Relaxed surfaces of NdCu2Sn2 (C2/m)

Miller indices refer to the conventional cell with roughly a = 11.3 Å, b = 4.3 Å, c = 4.6 Å, beta = 109.7°. A slab's termination, or an adsorbate's site, needn't be the most stable one. Unless it was free, the lattice is the bulk crystal's, which may come from another functional.

A (100) slab with S added as an adsorbate (8 Cu, 4 Nd, 1 S and 8 Sn atoms), relaxed in RPBE with the first 13 atoms held:
21
Lattice="6.4526 0 0 0.5772 6.4268 0 0 0 26.1991" pbc="T T F"
Nd 0.088 0.08 7.102
Sn 6.506 3.211 7.816
Sn 3.78 6.193 7.816
Cu 2.24 2.048 9.045
Cu 4.825 1.454 9.153
Cu 1.88 4.675 9.153
Cu 5.779 5.283 9.422
Sn 3.969 3.629 10.327
Sn 0.55 0.503 10.445
Nd 3.562 0.259 11.85
Nd 0.576 3.525 11.85
Sn 3.588 3.28 13.255
Sn 0.169 0.154 13.372
Cu 5.378 4.915 14.33
Cu 2.885 5.567 14.516
Cu 1.883 1.729 14.594
Cu 5.785 2.365 14.59
Sn 4.125 0.663 15.829
Sn 1.03 4.034 15.774
Nd 4.119 3.944 16.879
S 4.527 6.211 18.191

A (100) slab with S added as an adsorbate (8 Cu, 4 Nd, 1 S and 8 Sn atoms), relaxed in RPBE with the first 13 atoms held:
21
Lattice="6.4526 0 0 0.5772 6.4268 0 0 0 26.1991" pbc="T T F"
Nd 0.088 0.08 7.102
Sn 6.506 3.211 7.816
Sn 3.78 6.193 7.816
Cu 2.24 2.048 9.045
Cu 4.825 1.454 9.153
Cu 1.88 4.675 9.153
Cu 5.779 5.283 9.422
Sn 3.969 3.629 10.327
Sn 0.55 0.503 10.445
Nd 3.562 0.259 11.85
Nd 0.576 3.525 11.85
Sn 3.588 3.28 13.255
Sn 0.169 0.154 13.372
Cu 5.369 4.908 14.21
Cu 1.907 1.743 14.639
Cu 5.839 2.384 14.608
Cu 2.896 5.603 14.608
Sn 4.25 0.577 15.86
Sn 0.955 4.181 15.86
Nd 4.089 3.738 16.692
S 5.884 5.379 17.836

A (100) slab with S added as an adsorbate (8 Cu, 4 Nd, 1 S and 8 Sn atoms), relaxed in RPBE with the first 13 atoms held:
21
Lattice="6.4526 0 0 0.5772 6.4268 0 0 0 26.1991" pbc="T T F"
Nd 0.088 0.08 7.102
Sn 6.506 3.211 7.816
Sn 3.78 6.193 7.816
Cu 2.24 2.048 9.045
Cu 4.825 1.454 9.153
Cu 1.88 4.675 9.153
Cu 5.779 5.283 9.422
Sn 3.969 3.629 10.327
Sn 0.55 0.503 10.445
Nd 3.562 0.259 11.85
Nd 0.576 3.525 11.85
Sn 3.588 3.28 13.255
Sn 0.169 0.154 13.372
Cu 5.377 4.916 14.181
Cu 5.773 2.375 14.562
Cu 2.882 5.538 14.562
Cu 1.888 1.726 14.723
Sn 4.257 0.571 15.886
Sn 0.949 4.188 15.886
Nd 4.096 3.745 16.669
S 2.1 1.92 17.089

A (100) slab (8 Cu, 4 Nd and 8 Sn atoms), relaxed in RPBE with the first 13 atoms held:
20
Lattice="6.4526 0 0 0.5772 6.4268 0 0 0 26.1991" pbc="T T F"
Nd 0.088 0.08 7.102
Sn 6.506 3.211 7.816
Sn 3.78 6.193 7.816
Cu 2.24 2.048 9.045
Cu 4.825 1.454 9.153
Cu 1.88 4.675 9.153
Cu 5.779 5.283 9.422
Sn 3.969 3.629 10.327
Sn 0.55 0.503 10.445
Nd 3.562 0.259 11.85
Nd 0.576 3.525 11.85
Sn 3.588 3.28 13.255
Sn 0.169 0.154 13.372
Cu 5.391 4.928 14.273
Cu 5.763 2.324 14.554
Cu 2.831 5.533 14.552
Cu 1.898 1.735 14.655
Sn 4.086 0.574 15.884
Sn 0.937 4.019 15.882
Nd 4.06 3.713 16.608
